Relaxed structures from a DFT study of these cases:
- tetrakis(dimethylamido)hafnium adsorbed on a full inhibitor layer of trimethoxy(propyl)silane (bound by Si(nPr)(OMe)3 + H* → SiC5H13O2* + CH4O; 2.3 per nm²) on hydroxylated monoclinic ZrO2(-111), with 4.5 bridging OH per nm²
- the reaction O-H* + Hf(NMe2)4 → O-Hf(NMe2)3* + HNMe2 (Hf(NMe2)4 = tetrakis(dimethylamido)hafnium) at a full inhibitor layer of trimethoxy(propyl)silane (bound by Si(nPr)(OMe)3 + H* → SiC5H13O2* + CH4O; 2.3 per nm²) on hydroxylated monoclinic ZrO2(-111), with 4.5 bridging OH per nm²
- the reaction [C5H13O2Si]* + Hf(NMe2)4 → NMe2* + [C5H13O2Si]Hf(NMe2)3* (Hf(NMe2)4 = tetrakis(dimethylamido)hafnium) at a full inhibitor layer of trimethoxy(propyl)silane (bound by Si(nPr)(OMe)3 + H* → SiC5H13O2* + CH4O; 2.3 per nm²) on hydroxylated monoclinic ZrO2(-111), with 4.5 bridging OH per nm²
- tetrakis(dimethylamido)hafnium adsorbed on a full inhibitor layer of trimethoxy(propyl)silane (bound by Si(nPr)(OMe)3 + H* → SiC5H13O2* + CH4O; 2.3 per nm²), less one molecule per cell, on hydroxylated monoclinic ZrO2(-111), with 4.5 bridging OH per nm²
- the reaction O-H* + Hf(NMe2)4 → O-Hf(NMe2)3* + HNMe2 (Hf(NMe2)4 = tetrakis(dimethylamido)hafnium) at a full inhibitor layer of trimethoxy(propyl)silane (bound by Si(nPr)(OMe)3 + H* → SiC5H13O2* + CH4O; 2.3 per nm²), less one molecule per cell, on hydroxylated monoclinic ZrO2(-111), with 4.5 bridging OH per nm²
- the reaction O-[C5H13O2Si]* + Hf(NMe2)4 → O-Hf(NMe2)3* + [C5H13O2Si]NMe2* (Hf(NMe2)4 = tetrakis(dimethylamido)hafnium) at a full inhibitor layer of trimethoxy(propyl)silane (bound by Si(nPr)(OMe)3 + H* → SiC5H13O2* + CH4O; 2.3 per nm²), less one molecule per cell, on hydroxylated monoclinic ZrO2(-111), with 4.5 bridging OH per nm²

They can include metastable forms and reference structures, such as a clean host or a free molecule. Learned potentials proposed many of the starting structures, and made any amorphous part.

A slab (C18H60HfN4O82Si2Zr36), relaxed in r2SCAN+rVV10 with the first 45 atoms held:
203
Lattice="11.9703 0 0 -4.9808 11.1149 0 0 0 32.5" pbc="T T F"
H 0.136 2.003 6.001
H 6.455 5.707 6.001
H 0.808 9.414 6
H 7.439 2.711 6.131
H 1.79 6.416 6.131
H -3.862 10.115 6.135
O -0.314 2.757 6.399
O 6.005 6.461 6.4
O 0.357 10.167 6.4
O 7.946 3.331 6.665
O 2.297 7.037 6.664
O -3.355 10.739 6.665
O 10.665 0.424 7.316
O 5.014 4.129 7.315
O -0.636 7.834 7.316
O 4.149 0.677 7.63
O 8.146 0.699 7.563
Zr 9.684 2.355 7.648
O -1.501 4.382 7.631
O 2.496 4.404 7.561
Zr 4.033 6.059 7.648
O -3.155 8.109 7.562
O 4.819 8.087 7.63
Zr -1.617 9.764 7.648
Zr 3.741 2.632 8.046
Zr -1.91 6.337 8.046
Zr 4.411 10.042 8.046
Zr 6.226 0.108 8.101
Zr 0.575 3.813 8.1
Zr 6.894 7.518 8.101
O 1.751 2.014 8.175
O 8.07 5.719 8.178
O 2.42 9.424 8.178
Zr 0.501 0.4 8.405
Zr 6.821 4.106 8.405
Zr 1.17 7.811 8.405
O 5.89 2.14 8.743
O 0.24 5.845 8.743
O 6.559 9.55 8.743
O -0.659 2.231 9.026
O 5.661 5.936 9.027
O 0.01 9.641 9.027
O 8.57 3.07 9.241
O 2.919 6.775 9.241
O -2.731 10.48 9.241
O 3.785 2.999 9.996
O -1.86 6.691 9.99
O 4.466 10.4 9.983
O 6.67 0.183 10.317
O 1.03 3.886 10.325
O 7.342 7.581 10.316
O 0.256 0.321 10.54
O 6.569 4.029 10.544
O 0.918 7.714 10.541
Zr 5.525 2.05 10.888
Zr -0.097 5.736 10.861
Zr 6.224 9.443 10.858
O 4.247 0.463 11.089
Zr -0.262 2.331 11.145
O -1.404 4.179 11.087
O 4.924 7.875 11.106
Zr 0.404 9.733 11.135
Zr 6.054 6.034 11.176
Zr 8.614 3.55 11.261
Zr 2.975 7.233 11.261
Zr -2.681 10.938 11.272
O 9.73 1.749 11.381
O 4.082 5.437 11.385
O -1.566 9.135 11.371
Zr 8.447 0.167 11.555
Zr 2.82 3.843 11.614
Zr -2.858 7.561 11.582
O 1.805 1.854 11.913
O 8.112 5.57 11.913
O 2.475 9.257 11.869
O 7.285 1.993 12.079
O 1.648 5.676 12.115
O -4.01 9.38 12.071
O -1.064 6.687 12.447
O 5.272 10.412 12.431
O 4.568 2.981 12.488
O -0.255 2.711 13.166
O 6.041 6.356 13.225
O 0.399 10.077 13.164
O 8.878 3.604 13.474
O 3.278 7.288 13.49
O -2.381 10.967 13.47
O 8.127 0.06 13.623
O 2.49 3.765 13.745
O -3.17 7.469 13.692
Zr 1.489 1.726 14.031
Zr 2.172 9.158 13.992
Zr 7.778 5.448 14.055
Zr 7.638 2.016 14.285
Zr 2.039 5.739 14.31
Zr -3.641 9.432 14.336
Zr 5.226 10.7 14.433
O 0.266 0.164 14.484
O 5.668 1.496 14.529
O 0.041 5.194 14.543
Zr -1.105 6.981 14.451
O 0.946 7.563 14.517
O 6.363 8.888 14.534
Zr 4.495 3.302 14.612
O 6.564 3.866 14.596
Zr -1.297 3.62 14.696
Zr -0.571 11.007 14.723
Zr 5.014 7.338 14.812
O 9.766 1.663 14.949
O -1.546 9.055 15.03
O 3.96 9.183 15.024
O 3.249 1.668 15.08
O -2.372 5.44 15.083
O 4.058 5.404 15.16
O 1.272 10.18 15.6
O 0.476 2.733 15.682
O 6.841 6.453 15.74
H 1.041 3.456 16.009
H 1.85 10.889 15.969
H 7.392 7.162 16.116
O 7.78 1.196 16.217
O 1.928 5.109 16.392
O -3.538 8.999 16.369
O 10.372 0.192 16.743
O 9.741 3.189 16.736
O -1.117 7.481 16.726
H 2.22 7.647 16.717
Si 9.267 1.503 16.824
H 1.137 5.343 16.887
Si -1.977 8.973 16.881
O -1.047 10.457 16.889
N 4.406 3.366 16.985
H 6.099 2.081 17.07
H 6.464 3.788 17.149
N 4.322 7.389 17.091
H 3.099 9.119 17.08
H 9.381 5.124 17.285
C 3.024 8.063 17.331
H 0.16 1.068 17.426
H 2.411 2.809 17.423
H -0.502 5.675 17.431
H 7.137 10.406 17.357
H 3.521 1.483 17.464
C 5.748 3.029 17.471
C 11.529 0.172 17.602
Hf 3.737 5.347 17.613
H 5.242 9.208 17.575
H 5.546 0.378 17.653
C 3.428 2.539 17.705
H 6.314 7.81 17.686
C 9.393 4.143 17.752
C -0.55 6.711 17.771
C 5.303 8.158 17.864
H 0.453 7.066 18.015
C -0.109 10.697 17.955
H 8.403 3.933 18.139
H 0.485 9.801 18.142
H 6.7 5.837 18.177
H 0.894 3.845 18.398
H 2.725 7.995 18.385
H 2.689 10.795 18.43
H 11.214 0.13 18.647
H 5.767 2.977 18.566
H 10.117 4.108 18.569
C 8.89 1.432 18.689
H -1.165 6.721 18.669
H 3.538 2.66 18.793
H 8.753 7.012 18.786
C -2.232 8.962 18.769
H 8.079 2.144 18.88
H 5.105 8.087 18.943
H -0.633 10.998 18.86
H -2.564 9.973 19.043
N 2.198 5.387 19.056
C 8.395 0.062 19.155
C 6.396 5.559 19.189
H 7.719 8.351 19.175
H 4.234 10.454 19.157
H 9.72 1.766 19.326
C 1.126 4.444 19.284
N 4.995 5.213 19.26
C -3.243 7.963 19.334
H -1.282 8.833 19.299
H 7.033 4.715 19.503
H 0.196 4.948 19.594
H 6.634 6.396 19.857
H 1.365 3.731 20.094
C 2.243 6.311 20.173
H 3.16 6.903 20.162
H 1.386 7.008 20.162
C 7.746 0.096 20.534
H 6.884 0.771 20.539
H 3.712 4.268 20.631
C 4.74 4.617 20.553
H 5.405 3.753 20.728
C -3.017 7.699 20.819
H 2.418 10.221 20.843
H -2.025 7.27 20.99
H 2.208 5.792 21.143
H 8.216 7.011 21.24
H 8.447 0.457 21.291
H 4.93 5.323 21.377
H -3.065 8.633 21.386

A slab (C18H60HfN4O82Si2Zr36), relaxed in r2SCAN+rVV10 with the first 45 atoms held:
203
Lattice="11.9703 0 0 -4.9808 11.1149 0 0 0 32.5" pbc="T T F"
H 0.136 2.003 6.001
H 6.455 5.707 6.001
H 0.808 9.414 6
H 7.439 2.711 6.131
H 1.79 6.416 6.131
H -3.862 10.115 6.135
O -0.314 2.757 6.399
O 6.005 6.461 6.4
O 0.357 10.167 6.4
O 7.946 3.331 6.665
O 2.297 7.037 6.664
O -3.355 10.739 6.665
O 10.665 0.424 7.316
O 5.014 4.129 7.315
O -0.636 7.834 7.316
O 4.149 0.677 7.63
O 8.146 0.699 7.563
Zr 9.684 2.355 7.648
O -1.501 4.382 7.631
O 2.496 4.404 7.561
Zr 4.033 6.059 7.648
O -3.155 8.109 7.562
O 4.819 8.087 7.63
Zr -1.617 9.764 7.648
Zr 3.741 2.632 8.046
Zr -1.91 6.337 8.046
Zr 4.411 10.042 8.046
Zr 6.226 0.108 8.101
Zr 0.575 3.813 8.1
Zr 6.894 7.518 8.101
O 1.751 2.014 8.175
O 8.07 5.719 8.178
O 2.42 9.424 8.178
Zr 0.501 0.4 8.405
Zr 6.821 4.106 8.405
Zr 1.17 7.811 8.405
O 5.89 2.14 8.743
O 0.24 5.845 8.743
O 6.559 9.55 8.743
O -0.659 2.231 9.026
O 5.661 5.936 9.027
O 0.01 9.641 9.027
O 8.57 3.07 9.241
O 2.919 6.775 9.241
O -2.731 10.48 9.241
O 3.785 2.999 9.996
O -1.86 6.691 9.99
O 4.466 10.4 9.982
O 6.67 0.183 10.316
O 1.029 3.886 10.325
O 7.343 7.581 10.315
O 0.256 0.321 10.54
O 6.569 4.029 10.543
O 0.918 7.714 10.541
Zr 5.525 2.05 10.888
Zr -0.097 5.736 10.861
Zr 6.224 9.443 10.858
O 4.248 0.463 11.091
Zr -0.262 2.331 11.145
O -1.404 4.18 11.089
O 4.924 7.875 11.106
Zr 0.404 9.733 11.135
Zr 6.054 6.034 11.176
Zr 8.614 3.55 11.261
Zr 2.975 7.233 11.261
Zr -2.681 10.938 11.272
O 9.73 1.749 11.383
O 4.082 5.438 11.386
O -1.566 9.135 11.372
Zr 8.447 0.167 11.555
Zr 2.82 3.843 11.614
Zr -2.858 7.561 11.582
O 1.805 1.854 11.912
O 8.113 5.57 11.913
O 2.475 9.258 11.868
O 7.285 1.993 12.079
O 1.648 5.676 12.115
O -4.01 9.38 12.07
O -1.064 6.686 12.448
O 5.272 10.412 12.43
O 4.567 2.979 12.488
O -0.254 2.712 13.165
O 6.042 6.358 13.224
O 0.399 10.077 13.163
O 8.878 3.605 13.473
O 3.277 7.289 13.488
O -2.38 10.966 13.469
O 8.127 0.061 13.622
O 2.489 3.765 13.744
O -3.17 7.469 13.692
Zr 1.489 1.726 14.031
Zr 2.172 9.158 13.991
Zr 7.778 5.448 14.054
Zr 7.638 2.016 14.286
Zr 2.04 5.739 14.31
Zr -3.642 9.432 14.335
Zr 5.226 10.701 14.432
O 0.266 0.164 14.483
O 5.669 1.497 14.53
O 0.041 5.195 14.546
Zr -1.104 6.981 14.452
O 0.946 7.564 14.518
O 6.363 8.889 14.534
Zr 4.495 3.303 14.612
O 6.564 3.866 14.597
Zr -1.297 3.62 14.696
Zr -0.571 11.008 14.722
Zr 5.013 7.338 14.81
O 9.766 1.664 14.947
O -1.546 9.055 15.03
O 3.96 9.183 15.023
O 3.249 1.668 15.079
O -2.373 5.441 15.083
O 4.058 5.403 15.153
O 1.273 10.18 15.598
O 0.476 2.733 15.681
O 6.839 6.452 15.739
H 1.04 3.456 16.01
H 1.852 10.888 15.968
H 7.391 7.161 16.113
O 7.781 1.197 16.22
O 1.928 5.116 16.393
O -3.539 9 16.367
O 10.374 0.193 16.741
O 9.742 3.19 16.735
O -1.118 7.485 16.731
H 2.214 7.659 16.718
Si 9.269 1.503 16.825
H 1.135 5.348 16.885
Si -1.979 8.976 16.88
O -1.045 10.459 16.885
N 4.404 3.369 16.985
H 6.098 2.085 17.064
H 6.461 3.792 17.147
N 4.316 7.39 17.088
H 3.101 9.126 17.083
H 9.379 5.125 17.283
C 3.021 8.069 17.332
H 0.164 1.065 17.421
H 2.409 2.814 17.427
H -0.513 5.68 17.449
H 7.139 10.404 17.35
H 3.517 1.485 17.459
C 5.747 3.031 17.468
C 11.533 0.171 17.597
H 5.553 0.377 17.644
Hf 3.737 5.349 17.619
H 5.25 9.204 17.563
C 3.426 2.54 17.705
C 9.387 4.143 17.749
H 6.309 7.797 17.678
C -0.553 6.718 17.781
C 5.302 8.155 17.857
C -0.105 10.7 17.949
H 0.453 7.069 18.019
H 8.393 3.933 18.127
H 0.486 9.802 18.14
H 6.711 5.838 18.179
H 0.895 3.852 18.404
H 2.724 8 18.386
H 2.672 10.812 18.479
H 11.221 0.128 18.643
H 5.768 2.976 18.563
H 10.103 4.107 18.572
C 8.905 1.433 18.692
H -1.166 6.742 18.68
H 3.539 2.657 18.793
C -2.24 8.987 18.768
H 8.096 2.143 18.894
H 8.779 7.028 18.913
H 5.105 8.09 18.936
H -0.627 11.007 18.854
H -2.555 10.009 19.021
N 2.202 5.391 19.061
H 7.697 8.378 19.071
H 4.251 10.445 19.116
C 8.421 0.062 19.168
C 6.405 5.558 19.19
H 9.743 1.768 19.317
C 1.129 4.45 19.29
N 5.002 5.216 19.26
H -1.297 8.849 19.309
C -3.278 8.03 19.351
H 7.038 4.71 19.502
H 0.2 4.955 19.601
H 6.647 6.392 19.861
H 1.368 3.736 20.099
C 2.251 6.315 20.178
H 3.169 6.907 20.164
H 1.394 7.013 20.169
C 7.852 0.085 20.582
H 7.002 0.77 20.647
H 3.719 4.273 20.632
C 4.748 4.619 20.553
H 5.41 3.753 20.725
C -3.174 7.931 20.87
H 2.531 10.21 20.898
H 2.219 5.797 21.148
H -2.195 7.544 21.167
H 8.601 0.426 21.301
H 8.035 7.277 21.3
H -3.283 8.919 21.325
H 4.941 5.323 21.378

A slab (C18H60HfN4O82Si2Zr36), relaxed in r2SCAN+rVV10 with the first 45 atoms held:
203
Lattice="11.9703 0 0 -4.9808 11.1149 0 0 0 32.5" pbc="T T F"
H 0.136 2.003 6.001
H 6.455 5.707 6.001
H 0.808 9.414 6
H 7.439 2.711 6.131
H 1.79 6.416 6.131
H -3.862 10.115 6.135
O -0.314 2.757 6.399
O 6.005 6.461 6.4
O 0.357 10.167 6.4
O 7.946 3.331 6.665
O 2.297 7.037 6.664
O -3.355 10.739 6.665
O 10.665 0.424 7.316
O 5.014 4.129 7.315
O -0.636 7.834 7.316
O 4.149 0.677 7.63
O 8.146 0.699 7.563
Zr 9.684 2.355 7.648
O -1.501 4.382 7.631
O 2.496 4.404 7.561
Zr 4.033 6.059 7.648
O -3.155 8.109 7.562
O 4.819 8.087 7.63
Zr -1.617 9.764 7.648
Zr 3.741 2.632 8.046
Zr -1.91 6.337 8.046
Zr 4.411 10.042 8.046
Zr 6.226 0.108 8.101
Zr 0.575 3.813 8.1
Zr 6.894 7.518 8.101
O 1.751 2.014 8.175
O 8.07 5.719 8.178
O 2.42 9.424 8.178
Zr 0.501 0.4 8.405
Zr 6.821 4.106 8.405
Zr 1.17 7.811 8.405
O 5.89 2.14 8.743
O 0.24 5.845 8.743
O 6.559 9.55 8.743
O -0.659 2.231 9.026
O 5.661 5.936 9.027
O 0.01 9.641 9.027
O 8.57 3.07 9.241
O 2.919 6.775 9.241
O -2.731 10.48 9.241
O 3.781 3 9.996
O -1.862 6.692 9.987
O 4.463 10.391 9.984
O 6.671 0.175 10.318
O 1.028 3.877 10.321
O 7.339 7.582 10.313
O 0.258 0.324 10.54
O 6.571 4.028 10.542
O 0.917 7.717 10.538
Zr 5.525 2.049 10.879
Zr -0.089 5.735 10.863
Zr 6.219 9.438 10.857
O 4.251 0.464 11.096
Zr -0.261 2.33 11.147
O -1.4 4.178 11.097
O 4.923 7.873 11.131
Zr 0.404 9.727 11.137
Zr 6.055 6.033 11.171
Zr 8.617 3.548 11.258
Zr 2.965 7.216 11.275
Zr -2.68 10.947 11.27
O 9.728 1.744 11.375
O 4.089 5.434 11.38
O -1.57 9.142 11.368
Zr 8.446 0.162 11.555
Zr 2.808 3.86 11.62
Zr -2.857 7.563 11.574
O 1.807 1.864 11.924
O 8.116 5.569 11.91
O 2.476 9.241 11.89
O 7.286 1.99 12.074
O 1.648 5.676 12.091
O -4.011 9.385 12.066
O -1.066 6.703 12.436
O 5.276 10.422 12.428
O 4.575 2.984 12.477
O -0.261 2.69 13.174
O 6.045 6.348 13.219
O 0.394 10.056 13.172
O 8.888 3.596 13.466
O 3.264 7.251 13.543
O -2.386 10.972 13.463
O 8.129 0.054 13.622
O -3.172 7.469 13.685
O 2.51 3.784 13.755
Zr 1.486 1.741 14.042
Zr 7.782 5.445 14.048
Zr 2.164 9.14 14.009
Zr 7.651 2.008 14.276
Zr -3.646 9.442 14.311
Zr -1.11 6.977 14.438
Zr 5.223 10.704 14.427
O 0.268 0.174 14.505
O 5.681 1.475 14.504
O 0.021 5.186 14.476
Zr 2.015 5.712 14.45
O 6.357 8.895 14.499
Zr 4.529 3.274 14.568
O 6.588 3.849 14.596
O 0.926 7.564 14.555
Zr -1.296 3.622 14.694
Zr -0.577 11 14.717
Zr 5.026 7.351 14.785
O 9.768 1.662 14.959
O -1.572 9.065 15.031
O 3.958 9.193 15.029
O 3.261 1.664 15.069
O -2.375 5.437 15.076
O 4.181 5.369 15.191
O 1.255 10.174 15.619
O 0.495 2.786 15.696
O 6.853 6.467 15.73
H 1.01 3.547 16.038
H 1.837 10.889 15.972
H 7.413 7.18 16.087
O 7.783 1.182 16.212
O -3.585 9.004 16.349
O 1.941 5.18 16.421
O 9.741 3.192 16.731
O -1.203 7.472 16.715
O 10.366 0.188 16.753
Si 9.268 1.506 16.814
H 2.164 7.631 16.752
N 4.493 3.308 16.935
Si -2.029 8.979 16.861
O -1.101 10.465 16.891
N 4.281 7.375 17.046
H 6.186 2.041 17.14
H 6.535 3.749 17.136
H 3.052 9.1 17.118
H 9.532 5.142 17.282
Hf 3.73 5.277 17.348
H -0.114 5.883 17.333
C 2.992 8.034 17.339
H 0.158 1.057 17.432
H 3.409 1.521 17.393
H 7.125 10.396 17.365
H 2.472 2.966 17.46
C 5.814 3.004 17.479
H 5.188 9.197 17.535
C 11.521 0.165 17.61
H 6.28 7.812 17.617
H 5.449 0.421 17.682
C 3.468 2.569 17.681
C 9.451 4.163 17.745
C -0.534 6.795 17.758
C 5.266 8.144 17.811
C -0.192 10.724 17.971
H 8.437 4.038 18.114
H 6.482 5.83 18.142
H 0.276 7.427 18.138
H 0.424 9.845 18.169
H 0.733 3.813 18.361
H 1.438 5.96 18.352
H 2.744 7.947 18.409
H 2.635 10.857 18.425
H 5.793 3.014 18.574
H -1.819 4.066 18.575
H -1.2 6.549 18.585
H 8.709 6.969 18.64
H 11.207 0.125 18.656
C 8.891 1.453 18.682
H 3.648 2.635 18.763
C -2.298 8.93 18.751
H 8.104 2.191 18.876
H 5.078 8.059 18.891
H -0.738 11.01 18.869
C 8.361 0.095 19.145
N 1.9 5.417 19.073
H 7.664 8.264 19.133
H -2.662 9.921 19.055
H 4.18 10.464 19.129
N 4.764 5.177 19.195
C 6.163 5.551 19.151
H 9.734 1.759 19.316
C 1.009 4.269 19.312
C -3.292 7.878 19.255
H -1.354 8.804 19.294
H 6.817 4.724 19.475
H 0.095 4.579 19.833
H 6.38 6.4 19.813
H 1.518 3.525 19.927
H 2.851 6.915 20.223
C 1.986 6.256 20.282
H 1.073 6.849 20.414
C 7.73 0.134 20.533
H 3.505 4.155 20.538
C 4.509 4.573 20.478
H 6.89 0.835 20.556
H 5.212 3.745 20.678
C -3.058 7.509 20.717
H 2.375 10.267 20.837
H -2.056 7.091 20.855
H 8.192 6.773 21.082
H 2.105 5.626 21.16
H 8.452 0.464 21.285
H 4.631 5.283 21.315
H -3.127 8.396 21.353

A slab (C16H53HfN3O82Si2Zr36), relaxed in r2SCAN+rVV10 with the first 45 atoms held:
193
Lattice="11.9703 0 0 -4.9808 11.1149 0 0 0 32.5" pbc="T T F"
H 0.136 2.003 6.001
H 6.455 5.707 6.001
H 0.808 9.414 6
H 7.439 2.711 6.131
H 1.79 6.416 6.131
H -3.862 10.115 6.135
O -0.314 2.757 6.399
O 6.005 6.461 6.4
O 0.357 10.167 6.4
O 7.946 3.331 6.665
O 2.297 7.037 6.664
O -3.355 10.739 6.665
O 10.665 0.424 7.316
O 5.014 4.129 7.315
O -0.636 7.834 7.316
O 4.149 0.677 7.63
O 8.146 0.699 7.563
Zr 9.684 2.355 7.648
O -1.501 4.382 7.631
O 2.496 4.404 7.561
Zr 4.033 6.059 7.648
O -3.155 8.109 7.562
O 4.819 8.087 7.63
Zr -1.617 9.764 7.648
Zr 3.741 2.632 8.046
Zr -1.91 6.337 8.046
Zr 4.411 10.042 8.046
Zr 6.226 0.108 8.101
Zr 0.575 3.813 8.1
Zr 6.894 7.518 8.101
O 1.751 2.014 8.175
O 8.07 5.719 8.178
O 2.42 9.424 8.178
Zr 0.501 0.4 8.405
Zr 6.821 4.106 8.405
Zr 1.17 7.811 8.405
O 5.89 2.14 8.743
O 0.24 5.845 8.743
O 6.559 9.55 8.743
O -0.659 2.231 9.026
O 5.661 5.936 9.027
O 0.01 9.641 9.027
O 8.57 3.07 9.241
O 2.919 6.775 9.241
O -2.731 10.48 9.241
O 3.785 2.994 9.996
O -1.864 6.69 9.989
O 4.464 10.395 9.986
O 6.67 0.18 10.317
O 1.026 3.878 10.323
O 7.341 7.582 10.315
O 0.256 0.32 10.54
O 6.57 4.026 10.542
O 0.918 7.719 10.539
Zr 5.533 2.043 10.876
Zr -0.101 5.738 10.863
Zr 6.221 9.442 10.86
O 4.249 0.466 11.098
O -1.398 4.174 11.11
O 4.924 7.875 11.116
Zr 0.403 9.732 11.138
Zr -0.262 2.326 11.152
Zr 6.057 6.031 11.166
Zr 8.616 3.542 11.261
Zr 2.972 7.229 11.265
Zr -2.682 10.944 11.271
O 9.728 1.741 11.372
O 4.086 5.435 11.382
O -1.571 9.144 11.369
Zr 8.448 0.162 11.564
Zr 2.809 3.85 11.608
Zr -2.857 7.565 11.581
O 1.803 1.856 11.922
O 8.121 5.563 11.909
O 2.476 9.256 11.879
O 7.287 1.989 12.077
O 1.647 5.676 12.088
O -4.009 9.385 12.076
O -1.068 6.714 12.436
O 5.275 10.415 12.437
O 4.577 2.983 12.478
O -0.281 2.644 13.187
O 6.062 6.368 13.207
O 0.396 10.066 13.17
O 8.889 3.59 13.479
O 3.26 7.273 13.498
O -2.384 10.977 13.479
O 8.131 0.058 13.64
O 2.485 3.756 13.731
O -3.169 7.463 13.692
Zr 1.486 1.735 14.049
Zr 7.794 5.441 14.047
Zr 2.166 9.146 13.999
Zr 7.64 2.013 14.302
Zr 1.992 5.726 14.331
Zr -3.633 9.436 14.335
O 0.005 5.171 14.414
Zr 5.224 10.696 14.443
O 0.269 0.163 14.536
O 5.673 1.47 14.49
Zr -1.114 6.971 14.45
O 0.924 7.564 14.513
O 6.368 8.892 14.526
Zr 4.526 3.26 14.551
O 6.574 3.854 14.59
Zr -1.296 3.611 14.708
Zr -0.576 10.995 14.726
Zr 5.037 7.345 14.763
O 9.737 1.648 14.995
O -1.549 9.054 15.022
O 3.962 9.166 15.019
O 3.264 1.675 15.097
O -2.377 5.432 15.1
O 4.128 5.369 15.07
O 1.272 10.172 15.617
O 0.493 2.776 15.694
O 6.848 6.45 15.707
H 1.833 10.887 15.994
H 0.997 3.526 16.065
H 7.39 7.145 16.12
O 7.717 1.292 16.276
O 1.85 5.243 16.354
O -3.535 8.981 16.363
O -1.097 7.485 16.739
O 10.273 0.122 16.758
Si 9.242 1.51 16.839
O 9.785 3.178 16.755
H 2.357 7.952 16.827
Si -1.977 8.96 16.885
O -1.069 10.458 16.889
N 4.501 3.406 16.994
H 6.407 4.292 17.148
N 4.376 7.303 17.076
Hf 3.567 5.311 17.183
H -2.24 5.126 17.338
H 3.481 9.218 17.296
H 7.082 10.361 17.282
H 3.56 1.525 17.401
H 0.051 5.928 17.391
C 3.236 8.166 17.443
H 0.045 1.005 17.486
H 6.4 2.576 17.515
C 11.441 0.08 17.599
H 2.54 2.898 17.64
C 5.824 3.498 17.629
H 6.024 8.54 17.607
H 5.47 0.459 17.65
C 3.576 2.549 17.758
C 9.669 4.146 17.803
C -0.384 6.838 17.795
H 6.229 6.832 17.988
C 5.5 7.643 17.954
C -0.14 10.738 17.951
H 0.434 7.474 18.142
H 0.503 9.874 18.124
H 8.707 4.057 18.305
H -1.497 4.016 18.53
H 2.963 8.004 18.497
H 2.607 10.903 18.536
H -1.039 6.608 18.635
H 8.774 6.945 18.619
H 6.165 11.063 18.643
C 8.93 1.46 18.719
H 5.734 3.72 18.705
H 3.809 2.578 18.828
C -2.27 8.914 18.767
H 8.174 2.221 18.942
H 1.209 4.709 18.921
H -0.676 10.999 18.862
H 5.148 7.835 18.975
H 7.68 8.248 18.973
H -2.637 9.905 19.069
C 8.381 0.121 19.213
N 3.211 5.28 19.227
C -3.297 7.867 19.208
H 4.175 10.464 19.156
H 9.806 1.743 19.316
H -1.342 8.771 19.332
C 1.907 4.91 19.739
H 5.136 5.725 19.954
C 4.132 5.496 20.319
H 1.956 4.003 20.364
H 1.469 5.705 20.364
C 7.832 0.184 20.633
H 7.014 0.907 20.699
C -3.22 7.526 20.691
H -2.248 7.092 20.945
H 4.212 4.606 20.966
H 3.818 6.33 20.967
H 7.978 6.811 20.986
H 2.469 10.33 20.965
H 8.604 0.5 21.339
H -3.343 8.425 21.301
